Relaxed structures: I-43m Li3NbO4(100) on Fm-3m NaBr(100)

1 cell of Li3NbO4(100) on 4 of NaBr(100), with [001] along [011]; the film is strained by −0.4% and −0.4% in the plane and +0.5% along its normal. The learned potential PET-MAD placed the film on the substrate, for up to three pairs of terminations. DFT then relaxed up to 6 Å on each side of the interface, with the rest of the substrate held and the rest of the film rigid, and the same atoms of each slab alone.

The interface (28 Br, 60 Li, 28 Na, 20 Nb and 80 O atoms), relaxed in r2SCAN+rVV10:
216
Lattice="8.3299 0 0 0 8.3299 0 0 0 53.76" pbc="T T F"
Br 2.084 2.077 6.952
Br 6.249 2.077 6.952
Br 2.084 6.242 6.952
Br 6.249 6.242 6.952
Na 0.003 4.162 7.082
Na 4.168 4.162 7.082
Na 0.003 8.327 7.082
Na 4.168 8.327 7.082
Na 2.091 2.085 9.943
Na 6.256 2.085 9.943
Na 2.091 6.25 9.943
Na 6.256 6.25 9.943
Br 0 4.162 9.981
Br 4.165 4.162 9.981
Br 0 8.327 9.981
Br 4.165 8.327 9.981
Na 0 0 12.913
Na 4.165 0 12.913
Br 2.083 2.083 12.913
Br 6.247 2.083 12.913
Na 0 4.165 12.913
Na 4.165 4.165 12.913
Br 2.083 6.247 12.913
Br 6.247 6.247 12.913
Br 0 0 15.858
Br 4.165 0 15.858
Na 2.083 2.083 15.858
Na 6.247 2.083 15.858
Br 0 4.165 15.858
Br 4.165 4.165 15.858
Na 2.083 6.247 15.858
Na 6.247 6.247 15.858
Na 0 0 18.803
Na 4.165 0 18.803
Br 2.083 2.083 18.803
Br 6.247 2.083 18.803
Na 0 4.165 18.803
Na 4.165 4.165 18.803
Br 2.083 6.247 18.803
Br 6.247 6.247 18.803
Br 8.319 0.002 21.702
Na 2.08 2.093 21.744
Na 6.229 2.09 21.738
Na 2.077 6.242 21.737
Br 4.155 0 21.762
Br 4.157 4.171 21.771
Br 8.316 4.168 21.761
Na 6.232 6.245 21.761
Na 8.32 0.02 24.564
Br 2.051 2.078 24.666
Br 6.24 2.071 24.66
Br 2.045 6.266 24.657
Br 6.248 6.274 24.716
Na 4.14 0.017 24.753
Na 4.156 4.191 24.77
Na 8.313 4.172 24.75
O 3.94 4.019 27.248
O 4.159 0.279 27.42
O 0.205 4.238 27.414
Li 6.278 0.105 27.645
Li 0.016 6.355 27.645
Li 2.137 0.005 27.712
Li 8.268 2.217 27.71
Li 6.472 4.233 27.659
Li 4.154 6.555 27.668
O 0.003 0.082 27.842
O 6.121 2.28 27.831
O 2.198 6.207 27.833
Nb 4.244 2.107 27.914
O 2.189 2.271 27.895
Nb 2.03 4.329 27.912
O 6.264 6.346 27.907
Nb 0.141 0.222 29.709
Nb 6.121 6.201 29.744
O 4.182 2.16 29.778
O 2.08 4.264 29.776
O 2.002 0.07 29.886
O 8.32 2.083 29.885
Li 6.273 2.323 29.861
O 6.27 4.337 29.903
Li 2.24 6.354 29.864
O 4.256 6.351 29.902
O 6.341 0.003 29.964
Li 4.006 0.056 29.998
Li 2.12 2.202 29.956
Li 8.306 4.088 29.997
O 8.251 6.421 29.964
Li 4.148 4.231 30.166
Li 4.141 2.186 31.838
Li 2.102 4.221 31.838
O 8.253 0.005 31.874
Li 2.222 0.065 31.938
Li 8.313 2.302 31.939
O 6.354 6.434 31.897
O 4.266 0.083 31.969
O 6.275 2.084 31.971
Li 6.306 4.093 31.951
O 0.002 4.348 31.971
O 2.002 6.356 31.97
Li 4.009 6.387 31.951
Nb 6.136 0.224 32.12
O 2.108 2.187 32.079
O 4.151 4.239 32.083
Nb 0.142 6.218 32.121
Nb 1.963 2.042 33.944
Nb 4.307 4.391 33.946
O 6.27 0.076 33.985
O 0.001 6.359 33.987
O 2.11 0.181 34.1
O 0.1 2.184 34.099
Li 6.411 2.215 34.119
O 6.17 4.248 34.096
Li 8.19 4.219 34.119
O 4.161 6.253 34.101
Li 2.124 6.495 34.119
Li 4.146 8.271 34.119
Li 8.305 0.06 34.248
O 4.092 2.274 34.179
O 2.178 4.161 34.182
Li 6.296 6.372 34.248
Li 6.29 0.058 36.019
Li 8.309 6.378 36.02
Li 8.189 2.205 36.148
O 2.192 2.26 36.087
O 4.078 4.173 36.086
Li 6.414 4.226 36.148
Li 4.139 6.493 36.149
O 4.168 0.183 36.171
O 6.171 2.192 36.167
O 0.099 4.24 36.167
O 2.105 6.252 36.17
Li 2.132 8.27 36.15
O 8.324 0.083 36.282
Nb 4.309 2.046 36.324
Nb 1.961 4.39 36.322
O 6.278 6.351 36.281
Nb 0.142 0.226 38.148
Nb 6.128 6.207 38.147
O 4.166 2.194 38.19
O 2.105 4.241 38.188
O 2.006 0.084 38.299
Li 4.025 0.054 38.321
O 8.326 2.088 38.303
Li 6.289 2.33 38.321
Li 8.311 4.106 38.322
O 6.275 4.346 38.302
O 4.265 6.348 38.301
Li 2.246 6.38 38.322
O 8.257 6.439 38.382
O 6.343 8.326 38.384
Li 2.131 2.207 38.45
Li 4.14 4.225 38.45
Li 4.144 2.214 40.223
Li 2.125 4.223 40.221
O 8.243 0.009 40.289
O 6.357 6.425 40.29
Li 2.249 0.061 40.35
O 4.264 0.075 40.37
O 6.27 2.087 40.372
Li 8.305 2.328 40.351
Li 6.297 4.105 40.353
O 0.003 4.348 40.373
O 2.006 6.357 40.369
Li 4.024 6.37 40.35
Nb 6.126 0.225 40.525
O 2.113 2.187 40.484
O 4.159 4.248 40.484
Nb 0.144 6.21 40.527
Nb 1.963 2.042 42.349
O 6.27 0.076 42.39
Nb 4.307 4.391 42.351
O 0.001 6.359 42.393
O 2.106 0.179 42.496
O 0.099 2.187 42.495
Li 6.408 2.217 42.523
O 6.172 4.246 42.494
Li 8.196 4.215 42.523
O 4.164 6.254 42.498
Li 2.134 6.489 42.523
Li 4.137 8.273 42.523
Li 8.315 0.067 42.618
O 4.083 2.27 42.574
O 2.188 4.164 42.575
Li 6.286 6.364 42.616
Li 6.28 0.07 44.376
Li 8.319 6.36 44.37
Li 8.187 2.217 44.544
O 2.182 2.262 44.496
O 4.089 4.171 44.496
Li 6.418 4.212 44.543
Li 4.136 6.494 44.544
Li 2.14 8.263 44.545
O 0.016 0.094 44.635
O 4.168 0.171 44.566
O 6.182 2.185 44.564
O 0.091 4.248 44.567
O 2.106 6.261 44.568
O 6.259 6.334 44.635
Nb 4.317 2.035 44.728
Nb 1.956 4.396 44.731
Nb 0.082 0.158 46.486
Nb 6.193 6.269 46.485
O 4.171 2.18 46.573
O 2.102 4.249 46.575
Li 4.059 0.039 46.73
Li 2.088 2.161 46.711
Li 6.316 2.303 46.731
Li 8.29 4.125 46.737
Li 4.19 4.262 46.713
Li 2.235 6.396 46.735
O 1.952 0.047 46.764
O 8.3 2.027 46.77
O 6.304 4.4 46.766
O 4.324 6.383 46.767
O 8.204 6.476 46.832
O 6.391 8.288 46.815

The strained slab of I-43m Li3NbO4(100) alone (60 Li, 20 Nb and 80 O atoms), relaxed in r2SCAN+rVV10:
160
Lattice="8.3299 0 0 0 8.3299 0 0 0 33.6" pbc="T T F"
O 2.229 2.316 7.187
O 4.032 4.12 7.179
Li 6.243 0.11 7.301
O 4.129 0.242 7.264
O 6.11 2.223 7.265
Li 8.213 2.23 7.286
O 0.155 4.215 7.264
Li 6.391 4.207 7.284
O 2.136 6.197 7.264
Li 0.023 6.33 7.301
Li 4.121 6.472 7.284
Li 2.144 8.296 7.285
O 0 0.086 7.451
Nb 4.241 2.111 7.542
Nb 2.024 4.327 7.542
O 6.265 6.35 7.45
Nb 0.145 0.232 9.294
Nb 6.12 6.207 9.293
O 4.172 2.181 9.391
O 2.093 4.259 9.391
O 6.341 0.009 9.529
O 2.01 0.086 9.461
Li 4.02 0.053 9.477
O 0 2.097 9.461
Li 6.298 2.333 9.479
Li 8.297 4.107 9.479
O 6.264 4.342 9.461
Li 2.245 6.384 9.479
O 4.255 6.351 9.46
O 8.253 6.429 9.53
Li 2.112 2.197 9.655
Li 4.153 4.241 9.659
Li 4.153 2.201 11.418
Li 2.11 4.239 11.418
O 8.247 0.005 11.452
Li 2.244 0.055 11.508
O 4.264 0.081 11.533
O 6.271 2.087 11.534
Li 8.298 2.328 11.509
Li 6.296 4.111 11.511
O 8.323 4.353 11.535
O 1.999 6.359 11.534
Li 4.021 6.383 11.509
O 6.347 6.434 11.453
O 2.108 2.193 11.646
O 4.154 4.247 11.647
Nb 6.129 0.223 11.684
Nb 0.135 6.218 11.686
O 6.266 0.08 13.549
Nb 1.96 2.045 13.508
Nb 4.303 4.394 13.51
O 8.327 6.362 13.552
O 2.107 0.184 13.664
O 0.096 2.187 13.663
Li 6.407 2.218 13.683
O 4.088 2.277 13.743
O 2.174 4.165 13.746
Li 8.186 4.223 13.683
O 6.167 4.252 13.66
O 4.157 6.256 13.665
Li 2.121 6.498 13.683
Li 4.142 8.275 13.683
Li 8.301 0.064 13.812
Li 6.293 6.375 13.812
Li 6.287 0.062 15.583
Li 8.305 6.382 15.584
O 4.165 0.186 15.735
O 6.167 2.196 15.731
Li 8.186 2.208 15.712
O 2.188 2.263 15.651
O 0.095 4.243 15.732
O 4.074 4.177 15.65
Li 6.41 4.229 15.712
O 2.101 6.256 15.734
Li 4.136 6.496 15.713
Li 2.128 8.274 15.714
O 8.32 0.086 15.846
O 6.274 6.355 15.845
Nb 4.305 2.049 15.888
Nb 1.957 4.394 15.886
Nb 0.138 0.229 17.712
Nb 6.124 6.21 17.711
O 4.162 2.197 17.754
O 2.101 4.245 17.752
O 6.339 -0.001 17.948
O 2.002 0.087 17.863
Li 4.021 0.058 17.886
O 8.322 2.091 17.867
Li 6.285 2.333 17.885
Li 8.307 4.11 17.886
O 6.272 4.349 17.866
Li 2.242 6.383 17.886
O 4.261 6.352 17.865
O 8.253 6.442 17.946
Li 2.128 2.21 18.014
Li 4.136 4.229 18.015
Li 4.14 2.217 19.787
Li 2.122 4.227 19.785
O 8.239 0.012 19.853
Li 2.245 0.064 19.914
O 4.26 0.078 19.934
O 6.266 2.091 19.936
Li 8.301 2.331 19.915
Li 6.293 4.109 19.917
O 0 4.351 19.937
O 2.002 6.361 19.933
Li 4.021 6.373 19.914
O 6.353 6.428 19.854
O 2.109 2.19 20.048
O 4.155 4.251 20.048
Nb 6.122 0.229 20.088
Nb 0.14 6.214 20.091
Nb 1.96 2.045 21.913
Nb 4.303 4.394 21.915
O 6.266 0.08 21.954
O 8.327 6.362 21.957
O 2.102 0.182 22.06
O 0.095 2.19 22.059
Li 6.404 2.22 22.087
O 4.079 2.274 22.138
O 2.184 4.168 22.14
O 6.168 4.249 22.058
Li 8.192 4.218 22.087
O 4.16 6.258 22.062
Li 2.13 6.493 22.087
Li 4.133 8.277 22.087
Li 8.311 0.07 22.183
Li 6.282 6.367 22.18
Li 6.277 0.073 23.94
Li 8.316 6.363 23.934
O 4.164 0.174 24.13
O 6.178 2.188 24.128
Li 8.184 2.22 24.108
O 2.178 2.265 24.06
O 4.085 4.175 24.06
Li 6.415 4.215 24.107
O 0.087 4.251 24.131
O 2.102 6.264 24.132
Li 4.132 6.497 24.108
Li 2.136 8.266 24.109
O 0.013 0.097 24.2
O 6.255 6.337 24.199
Nb 4.314 2.039 24.292
Nb 1.952 4.4 24.295
Nb 0.078 0.161 26.05
Nb 6.189 6.272 26.049
O 4.167 2.183 26.137
O 2.098 4.252 26.139
Li 4.056 0.043 26.294
O 1.948 0.051 26.328
O 8.296 2.03 26.334
Li 2.084 2.165 26.275
Li 6.312 2.306 26.295
Li 8.286 4.129 26.302
Li 4.186 4.265 26.277
O 6.3 4.403 26.33
Li 2.231 6.399 26.299
O 4.321 6.386 26.331
O 8.2 6.479 26.396
O 6.387 8.291 26.379
